Relaxed crystal structures

AlGe3MoN5 (P63mc), relaxed in r2SCAN:
{"group": "P6_3mc", "cell": {"a": 3.052, "c": 30.581}, "sites": [["Al", "2a", 0, 0, 0], ["Ge", "2b", "1/3", "2/3", 0.0842], ["Ge", "2b", "1/3", "2/3", 0.7104], ["Ge", "2b", "1/3", "2/3", 0.9085], ["Mo", "2a", 0, 0, 0.3095], ["N", "2a", 0, 0, 0.4332], ["N", "2b", "1/3", "2/3", 0.0145], ["N", "2b", "1/3", "2/3", 0.1913], ["N", "2b", "1/3", "2/3", 0.7709], ["N", "2b", "1/3", "2/3", 0.8494]]}

AlGe3MoN5 (P-3m1), relaxed in r2SCAN:
{"group": "P-3m1", "cell": {"a": 3.014, "c": 32.593}, "sites": [["Ge", "2d", "1/3", "2/3", 0.0333], ["N", "2c", 0, 0, 0.1471], ["Ge", "2d", "1/3", "2/3", 0.1652], ["N", "2d", "1/3", "2/3", 0.2229], ["Al", "2c", 0, 0, 0.2454], ["N", "2c", 0, 0, 0.3004], ["Mo", "2d", "2/3", "1/3", 0.3376], ["N", "2c", 0, 0, 0.3747], ["Ge", "2c", 0, 0, 0.4317], ["N", "2d", "1/3", "2/3", 0.4496]]}

AlGe3MoN5 (P-1), relaxed in r2SCAN:
{"group": "P-1", "cell": {"a": 5.349, "b": 8.076, "c": 7.351, "alpha": 93.4, "beta": 103.81, "gamma": 70.27}, "sites": [["Mo", "2i", 0.6007, 0.6842, 0.1146], ["Al", "2i", 0.9959, 0.8855, 0.1169], ["Ge", "2i", 0.4556, 0.0853, 0.3033], ["Ge", "2i", 0.8745, 0.2702, 0.3049], ["Ge", "2i", 0.2754, 0.4866, 0.3228], ["N", "2i", 0.6874, 0.8862, 0.19], ["N", "2i", 0.0909, 0.0925, 0.1521], ["N", "2i", 0.4898, 0.2989, 0.1589], ["N", "2i", 0.8958, 0.4883, 0.1956], ["N", "2i", 0.2959, 0.6839, 0.1919]]}

AlGe3MoN5 (P1), relaxed in r2SCAN:
{"group": "P1", "cell": {"a": 5.972, "b": 5.227, "c": 16.168, "alpha": 94.5, "beta": 94.52, "gamma": 90.01}, "sites": [["Mo", "1a", 0, 0.6667, 0], ["Mo", "1a", 0.4939, 0.6589, 0.0002], ["Mo", "1a", 0.2442, 0.1659, -0.0004], ["Mo", "1a", 0.75, 0.158, -0.0006], ["N", "1a", 0.0172, 0.0179, 0.0758], ["N", "1a", 0.5092, 0.0095, 0.0742], ["N", "1a", 0.2592, 0.5186, 0.0764], ["N", "1a", 0.7669, 0.5094, 0.0745], ["N", "1a", 0.9849, 0.9799, 0.9226], ["N", "1a", 0.4772, 0.9727, 0.9241], ["N", "1a", 0.2284, 0.4812, 0.925], ["N", "1a", 0.7333, 0.4749, 0.9258], ["Al", "1a", 0.0364, 0.0388, 0.1895], ["Ge", "1a", 0.5454, 0.0432, 0.1881], ["Al", "1a", 0.2895, 0.5392, 0.1899], ["Ge", "1a", 0.7788, 0.543, 0.1882], ["Al", "1a", 0.9565, 0.9458, 0.8081], ["Ge", "1a", 0.4622, 0.9511, 0.8096], ["Al", "1a", 0.2084, 0.4472, 0.8125], ["Ge", "1a", 0.6974, 0.4522, 0.813], ["N", "1a", 0.0412, 0.3877, 0.2338], ["N", "1a", 0.3036, 0.8881, 0.2348], ["N", "1a", 0.5447, 0.3778, 0.2256], ["N", "1a", 0.7958, 0.8785, 0.2258], ["N", "1a", 0.941, 0.278, 0.7689], ["N", "1a", 0.2035, 0.7673, 0.764], ["N", "1a", 0.4465, 0.2701, 0.7722], ["N", "1a", 0.6985, 0.7678, 0.7719], ["Ge", "1a", 0.0537, 0.4129, 0.3524], ["Ge", "1a", 0.3388, 0.9128, 0.354], ["N", "1a", 0.0894, 0.09, 0.3861], ["N", "1a", 0.315, 0.5894, 0.388], ["N", "1a", 0.5858, 0.0888, 0.4026], ["N", "1a", 0.8174, 0.5835, 0.3949], ["Ge", "1a", 0.5688, 0.4364, 0.439], ["Ge", "1a", 0.8567, 0.9274, 0.43], ["Ge", "1a", 0.6003, 0.5883, 0.5945], ["Ge", "1a", 0.8989, 0.9093, 0.5785], ["Ge", "1a", 0.9114, 0.3195, 0.6511], ["Ge", "1a", 0.204, 0.6569, 0.644]]}

AlGe2MoN5 (Cmc21), relaxed in r2SCAN:
{"group": "Cmc2_1", "cell": {"a": 25.106, "b": 5.997, "c": 5.216}, "sites": [["Mo", "4a", 0, 0.8781, 0.6749], ["Mo", "4a", 0, 0.3718, 0.6667], ["N", "8b", 0.0489, 0.8792, 0.0085], ["N", "8b", 0.0478, 0.3707, -0.0003], ["Al", "8b", 0.1213, 0.8729, 0.0021], ["Ge", "8b", 0.1204, 0.3832, 0.007], ["N", "8b", 0.1504, 0.8697, 0.341], ["N", "8b", 0.1448, 0.3749, 0.3336], ["Ge", "8b", 0.2261, 0.8603, 0.3356], ["N", "8b", 0.2472, 0.8835, 0.0021]]}

AlGe3MoN5 (P1), relaxed in r2SCAN:
{"group": "P1", "cell": {"a": 5.978, "b": 5.226, "c": 31.654, "alpha": 87.77, "beta": 87.33, "gamma": 90.12}, "sites": [["Mo", "1a", 0, 0.667, 0], ["Mo", "1a", 0.4938, 0.6588, 0], ["Mo", "1a", 0.244, 0.1671, 0], ["Mo", "1a", 0.7501, 0.1587, 0], ["N", "1a", 0.9915, 0.9909, 0.0387], ["N", "1a", 0.4835, 0.9827, 0.0379], ["N", "1a", 0.2334, 0.4915, 0.0388], ["N", "1a", 0.7414, 0.4828, 0.0379], ["N", "1a", 0.0107, 0.0096, 0.9612], ["N", "1a", 0.5021, 0.0007, 0.962], ["N", "1a", 0.2524, 0.5096, 0.9612], ["N", "1a", 0.7605, 0.5006, 0.962], ["Al", "1a", 0.9714, 0.9705, 0.0965], ["Ge", "1a", 0.4813, 0.9753, 0.0957], ["Al", "1a", 0.2246, 0.4708, 0.0967], ["Ge", "1a", 0.7146, 0.4754, 0.0958], ["Al", "1a", 0.0185, 0.0163, 0.9036], ["Ge", "1a", 0.5285, 0.0208, 0.9043], ["Al", "1a", 0.2725, 0.5162, 0.9036], ["Ge", "1a", 0.7621, 0.5209, 0.9043], ["N", "1a", 0.9609, 0.3031, 0.119], ["N", "1a", 0.2232, 0.8043, 0.1194], ["N", "1a", 0.4678, 0.2965, 0.1149], ["N", "1a", 0.7185, 0.7971, 0.1148], ["N", "1a", 0.0207, 0.36, 0.8805], ["N", "1a", 0.2813, 0.8599, 0.8806], ["N", "1a", 0.5246, 0.3514, 0.885], ["N", "1a", 0.7752, 0.8515, 0.8849], ["Ge", "1a", 0.9343, 0.2845, 0.1793], ["Ge", "1a", 0.2187, 0.7853, 0.18], ["N", "1a", 0.9588, 0.9495, 0.1971], ["N", "1a", 0.1859, 0.4482, 0.1961], ["N", "1a", 0.452, 0.9401, 0.2048], ["N", "1a", 0.6878, 0.4435, 0.2016], ["Ge", "1a", 0.4226, 0.2768, 0.2206], ["Ge", "1a", 0.7129, 0.7722, 0.2216], ["Ge", "1a", 0.3929, 0.363, 0.296], ["Ge", "1a", 0.7005, 0.6945, 0.2991], ["Ge", "1a", 0.0514, 0.5173, 0.334], ["Ge", "1a", 0.5152, 1.0179, 0.3421], ["Ge", "1a", 0.8042, 0.2296, 0.3788], ["Ge", "1a", 0.2702, 0.7413, 0.3905], ["Ge", "1a", 0.6252, 0.5489, 0.4229], ["Ge", "1a", 0.9178, 0.8871, 0.425], ["Mo", "1a", 0.598, 0.761, 0.6026], ["Mo", "1a", 0.0922, 0.7528, 0.6028], ["Mo", "1a", 0.8423, 0.2601, 0.6026], ["Mo", "1a", 0.3486, 0.2529, 0.6024], ["N", "1a", 0.5895, 0.0849, 0.6413], ["N", "1a", 0.0819, 0.0767, 0.6406], ["N", "1a", 0.8311, 0.5849, 0.6416], ["N", "1a", 0.3401, 0.5766, 0.6406], ["N", "1a", 0.6086, 0.1036, 0.5633], ["N", "1a", 0.1021, 0.0949, 0.5644], ["N", "1a", 0.8511, 0.6013, 0.5646], ["N", "1a", 0.3572, 0.5959, 0.5646], ["Al", "1a", 0.5694, 0.0646, 0.6989], ["Ge", "1a", 0.0798, 0.0695, 0.6983], ["Al", "1a", 0.8234, 0.5644, 0.6991], ["Ge", "1a", 0.3133, 0.5695, 0.6983], ["Al", "1a", 0.6178, 0.1111, 0.505], ["Ge", "1a", 0.1264, 0.1142, 0.5064], ["Al", "1a", 0.8676, 0.6066, 0.5074], ["Ge", "1a", 0.3592, 0.6145, 0.5069], ["N", "1a", 0.56, 0.3972, 0.7221], ["N", "1a", 0.8207, 0.8975, 0.7221], ["N", "1a", 0.0664, 0.3907, 0.7178], ["N", "1a", 0.3169, 0.891, 0.7177], ["N", "1a", 0.6165, 0.4554, 0.4836], ["N", "1a", 0.881, 0.9475, 0.4847], ["N", "1a", 0.12, 0.4462, 0.4871], ["N", "1a", 0.3738, 0.9455, 0.4864], ["Ge", "1a", 0.5357, 0.3784, 0.7822], ["Ge", "1a", 0.8154, 0.8786, 0.7822], ["N", "1a", 0.5553, 0.0416, 0.7992], ["N", "1a", 0.788, 0.5416, 0.7991], ["N", "1a", 0.0541, 0.0405, 0.8036], ["N", "1a", 0.287, 0.5405, 0.8036], ["Ge", "1a", 0.0263, 0.3695, 0.8204], ["Ge", "1a", 0.306, 0.8695, 0.8204]]}

AlGe3MoN5 (P-1), relaxed in r2SCAN:
{"group": "P-1", "cell": {"a": 5.98, "b": 5.225, "c": 31.676, "alpha": 87.72, "beta": 87.36, "gamma": 90.08}, "sites": [["Ge", "2i", 0.1462, 0.6093, 0.0173], ["Ge", "2i", 0.6088, 0.1069, 0.0292], ["Ge", "2i", 0.9669, 0.9263, 0.0618], ["Ge", "2i", 0.2601, 0.2656, 0.0636], ["N", "2i", 0.9597, 0.833, 0.1226], ["N", "2i", 0.2242, 0.3253, 0.1235], ["N", "2i", 0.4632, 0.8239, 0.1261], ["N", "2i", 0.7169, 0.3231, 0.1254], ["Al", "2i", 0.961, 0.4886, 0.1438], ["Ge", "2i", 0.4695, 0.4917, 0.1452], ["Al", "2i", 0.2108, 0.9844, 0.1463], ["Ge", "2i", 0.7024, 0.992, 0.1457], ["N", "2i", 0.9519, 0.4805, 0.2022], ["N", "2i", 0.4452, 0.472, 0.2033], ["N", "2i", 0.1944, 0.9785, 0.2035], ["N", "2i", 0.7003, 0.973, 0.2035], ["Mo", "2i", 0.9413, 0.1378, 0.2414], ["Mo", "2i", 0.4355, 0.1297, 0.2416], ["Mo", "2i", 0.1856, 0.637, 0.2414], ["Mo", "2i", 0.6919, 0.6298, 0.2412], ["N", "2i", 0.9329, 0.4615, 0.28], ["N", "2i", 0.4256, 0.4536, 0.2793], ["N", "2i", 0.1746, 0.9615, 0.2803], ["N", "2i", 0.6833, 0.9534, 0.2794], ["Al", "2i", 0.9131, 0.4409, 0.3376], ["Ge", "2i", 0.4239, 0.4463, 0.337], ["Al", "2i", 0.1671, 0.9407, 0.3378], ["Ge", "2i", 0.6567, 0.9462, 0.337], ["N", "2i", 0.9036, 0.7736, 0.3606], ["N", "2i", 0.165, 0.2739, 0.3606], ["N", "2i", 0.4102, 0.7672, 0.3566], ["N", "2i", 0.6608, 0.2674, 0.3565], ["Ge", "2i", 0.8786, 0.7551, 0.4207], ["Ge", "2i", 0.1606, 0.2554, 0.4207], ["N", "2i", 0.9027, 0.42, 0.4385], ["N", "2i", 0.1281, 0.92, 0.4384], ["N", "2i", 0.3951, 0.4122, 0.4441], ["N", "2i", 0.633, 0.9121, 0.4441], ["Ge", "2i", 0.3661, 0.745, 0.4612], ["Ge", "2i", 0.6533, 0.2449, 0.4612]]}

AlGe2MoN5 (Imm2), relaxed in r2SCAN:
{"group": "Imm2", "cell": {"a": 24.994, "b": 3.022, "c": 5.188}, "sites": [["Mo", "2a", 0, 0, 0.667], ["Mo", "2b", 0, 0.5, 0.1597], ["N", "4c", 0.0489, 0, -0.0084], ["N", "4c", 0.5482, 0, 0.0024], ["Al", "4c", 0.1217, 0, -0.0002], ["Ge", "4c", 0.6212, 0, 0.9894], ["N", "4c", 0.1454, 0, 0.3325], ["N", "4c", 0.6509, 0, 0.3273], ["Ge", "4c", 0.727, 0, 0.3307], ["N", "4c", 0.2488, 0, -0.005]]}

AlGe3MoN5 (Pca21), relaxed in r2SCAN:
{"group": "Pca2_1", "cell": {"a": 6.023, "b": 32.501, "c": 5.166}, "sites": [["Al", "4a", 0.122, 0.0928, 0], ["Al", "4a", 0.1242, 0.4063, 0.1832], ["Ge", "4a", 0.1094, 0.3247, 0.8502], ["Ge", "4a", 0.1101, 0.7153, 0.853], ["Ge", "4a", 0.1292, 0.9052, 0.0026], ["Ge", "4a", 0.1321, 0.5939, 0.1798], ["Ge", "4a", 0.1722, 0.1747, 0.3356], ["Ge", "4a", 0.189, 0.7903, 0.8389], ["Mo", "4a", 0.1249, 0.5001, 0.5181], ["Mo", "4a", 0.1253, 0.9998, 0.6651], ["N", "4a", 0.1202, 0.3845, 0.8443], ["N", "4a", 0.1218, 0.537, 0.1868], ["N", "4a", 0.1221, 0.9624, 0.9971], ["N", "4a", 0.1253, 0.1141, 0.3368], ["N", "4a", 0.1237, 0.611, 0.8497], ["N", "4a", 0.1243, 0.8875, 0.3344], ["N", "4a", 0.1266, 0.0364, 0.9999], ["N", "4a", 0.1283, 0.463, 0.1825], ["N", "4a", 0.1347, 0.3085, 0.1853], ["N", "4a", 0.1347, 0.6944, 0.1856]]}
